Relaxed structures from a DFT study of these cases:
- solid Mg(C7H17N)(C5H5)2 (C7H17N has SMILES CC(C)C(N)C(C)C); molecular crystal, 4 formula units per primitive cell
- gaseous Mg(C7H17N)(C5H5)2 (C7H17N has SMILES CC(C)C(N)C(C)C); 4 formula units per primitive cell

They can include metastable forms, forms that only their symmetry keeps from distorting, and reference structures, such as a clean host or a free molecule. Many lattices were held, and may come from another functional.

The crystal (Mg(C7H17N)(C5H5)2), relaxed in rev-vdW-DF2 with the lattice free:
{"group": "C2/c", "cell": {"a": 17.556, "b": 9.781, "c": 18.765, "beta": 93.1}, "sites": [["C", "8f", 0.0466, 0.0039, 0.6687], ["C", "8f", 0.0554, 0.3829, 0.8943], ["C", "8f", 0.0573, 0.2014, 0.09], ["C", "8f", 0.0732, 0.0475, 0.0969], ["C", "8f", 0.0885, 0.4666, 0.9495], ["C", "8f", 0.1062, 0.2726, 0.8828], ["C", "8f", 0.1118, 0.3582, 0.281], ["C", "8f", 0.1267, 0.4672, 0.2323], ["C", "8f", 0.1429, 0.2447, 0.5838], ["C", "8f", 0.149, 0.1137, 0.4687], ["C", "8f", 0.1586, 0.0184, 0.0845], ["C", "8f", 0.1598, 0.4073, 0.9727], ["C", "8f", 0.1706, 0.2874, 0.9316], ["C", "8f", 0.1753, 0.1187, 0.5478], ["C", "8f", 0.1762, 0.2699, 0.2835], ["C", "8f", 0.1989, 0.4425, 0.2044], ["C", "8f", 0.2291, 0.3213, 0.2357], ["H", "8f", 0.0013, 0.4023, 0.8651], ["H", "8f", 0.0018, 0.2251, 0.3972], ["H", "8f", 0.0156, 0.0104, 0.3298], ["H", "8f", 0.0392, 0.0059, 0.554], ["H", "8f", 0.058, 0.3402, 0.3059], ["H", "8f", 0.0586, 0.113, 0.6786], ["H", "8f", 0.0628, 0.4422, 0.4714], ["H", "8f", 0.0661, 0.2384, 0.0356], ["H", "8f", 0.0728, 0.0562, 0.2133], ["H", "8f", 0.0801, 0.2461, 0.5783], ["H", "8f", 0.0865, 0.4525, 0.7154], ["H", "8f", 0.087, 0.0976, 0.4619], ["H", "8f", 0.0952, 0.2608, 0.1274], ["H", "8f", 0.0969, 0.1902, 0.8442], ["H", "8f", 0.1605, 0.2507, 0.6411], ["H", "8f", 0.162, 0.2107, 0.442], ["H", "8f", 0.1634, 0.3386, 0.5586], ["H", "8f", 0.1769, 0.0299, 0.4406], ["H", "8f", 0.1778, 0.0995, 0.0486], ["H", "8f", 0.1829, 0.1777, 0.3159], ["H", "8f", 0.1932, 0.0414, 0.6876], ["H", "8f", 0.1964, 0.1242, 0.1754], ["H", "8f", 0.1979, 0.445, 0.0161], ["H", "8f", 0.2144, 0.2208, 0.7724], ["H", "8f", 0.2205, 0.2209, 0.9353], ["H", "8f", 0.2264, 0.4929, 0.666], ["H", "8f", 0.2384, 0.129, 0.5504], ["Mg", "8f", 0.1715, 0.478, 0.852], ["N", "8f", 0.2078, 0.0317, 0.1513]]}

A free molecule (17 C, 27 H, 1 Mg and 1 N atoms), relaxed in rev-vdW-DF2:
46
pbc="F F F"
H 0.383 2.651 -2.56
H 1.855 3.609 -0.519
H -1.117 -3.455 -1.366
H -2.707 -2.735 -1.051
H -1.587 -3.035 0.301
H -0.755 -1.549 -3.093
H -2.31 -0.817 -2.649
H -0.835 0.16 -2.568
H 1.333 -0.655 -3.014
H 2.699 -0.299 -1.934
H 2.743 -1.733 -2.97
H 3.332 -3.037 -0.901
H 3.065 -1.692 0.223
H 2.154 -3.209 0.425
H -1.662 -0.618 -0.305
H 0.96 -2.832 -1.712
H 0.345 -1.735 0.589
H -2.14 2.294 -1.682
H 0.219 3.983 1.591
H -2.27 3.179 0.861
H -2.966 0.826 2.937
H -1.254 2.651 3.954
H -1.563 -1.407 2.357
H 1.211 1.544 4.008
H 1.025 -0.96 3.013
H 1.724 0.231 0.161
H 0.646 0.775 -0.945
C 0.022 2.849 -1.549
C 0.798 3.35 -0.479
C -1.648 -2.711 -0.75
C -1.239 -0.848 -2.394
C 2.079 -1.11 -2.35
C 2.559 -2.509 -0.322
C -1.068 -1.306 -0.942
C 1.455 -1.965 -1.238
C 0.374 -1.235 -0.395
C -1.299 2.657 -1.091
C -0.041 3.487 0.655
C -1.362 3.054 0.27
C -1.894 0.693 3.072
C -0.995 1.649 3.616
C -1.151 -0.481 2.758
C 0.305 1.071 3.631
C 0.206 -0.249 3.11
N 0.733 0.181 -0.104
Mg -0.362 1.288 1.354

A free molecule (17 C, 27 H, 1 Mg and 1 N atoms), relaxed in rev-vdW-DF2:
46
pbc="F F F"
H -2.648 -1.733 -1.84
H -2.492 0.81 -2.704
H 0.517 -3.183 -1.311
H -0.49 -2.039 -0.423
H 1.081 -2.563 0.259
H 3.166 -0.912 -2.507
H 3.317 -1.791 -0.965
H 2.578 -2.58 -2.375
H 1.674 0.965 -3.222
H 0.688 2.18 -2.375
H 2.354 2.563 -2.849
H 3.122 3.141 -0.489
H 1.441 2.983 0.019
H 2.712 2.062 0.868
H 0.688 -0.892 -2.296
H 3.23 0.834 -1.262
H 1.829 -0.17 0.445
H -3.528 -1.697 0.711
H -3.126 2.438 -0.651
H -3.811 0.899 1.452
H 0.803 1.201 3.107
H 1.271 -1.399 2.54
H -1.778 1.434 3.875
H -1.021 -2.771 2.951
H -2.905 -1.018 3.776
H 0.031 1.59 0.06
H -0.622 0.571 -1.037
C -2.832 -0.841 -1.241
C -2.754 0.493 -1.693
C 0.553 -2.289 -0.669
C 2.663 -1.623 -1.837
C 1.705 1.762 -2.464
C 2.379 2.417 -0.121
C 1.276 -1.146 -1.393
C 2.222 1.258 -1.113
C 1.359 0.12 -0.516
C -3.216 -0.831 0.125
C -3.082 1.349 -0.616
C -3.378 0.55 0.514
C 0.075 0.392 3.158
C 0.32 -0.974 2.855
C -1.283 0.515 3.566
C -0.887 -1.697 3.073
C -1.874 -0.777 3.522
N -0.018 0.598 -0.197
Mg -1.312 -0.2 1.291

A free molecule (17 C, 27 H, 1 Mg and 1 N atoms), relaxed in rev-vdW-DF2:
46
pbc="F F F"
H -1.346 -2.13 -2.62
H 1.283 -2.631 -2.34
H -3.017 -1.659 0.419
H -1.953 -0.642 -0.553
H -2.612 -0.023 0.993
H -0.718 -2.572 3.152
H -1.786 -1.15 3.266
H -2.365 -2.645 2.499
H 1.295 -3.033 1.748
H 2.447 -2.037 0.828
H 2.793 -2.465 2.514
H 3.032 -0.044 3.288
H 2.891 0.438 1.597
H 1.809 1.162 2.818
H -0.626 -2.353 0.677
H 0.841 -1.107 3.291
H -0.301 0.459 1.826
H -1.621 0.372 -3.592
H 2.641 -0.396 -2.993
H 0.86 1.451 -3.815
H 0.804 3.325 0.677
H -1.691 2.41 1.17
H 0.94 4.003 -1.936
H -3.092 2.515 -1.138
H -1.463 3.498 -3.058
H 1.565 0.311 0.121
H 0.76 -0.939 -0.559
C -0.537 -1.421 -2.794
C 0.842 -1.682 -2.651
C -2.209 -0.913 0.483
C -1.487 -1.993 2.62
C 1.987 -2.181 1.82
C 2.304 0.227 2.509
C -1.014 -1.49 1.252
C 1.29 -0.906 2.303
C 0.129 -0.461 1.382
C -0.696 -0.08 -3.229
C 1.557 -0.51 -2.99
C 0.624 0.49 -3.356
C 0.001 3.225 -0.053
C -1.309 2.739 0.206
C 0.072 3.585 -1.428
C -2.047 2.794 -1.01
C -1.194 3.327 -2.017
N 0.627 -0.094 0.025
Mg -0.308 1.231 -1.353
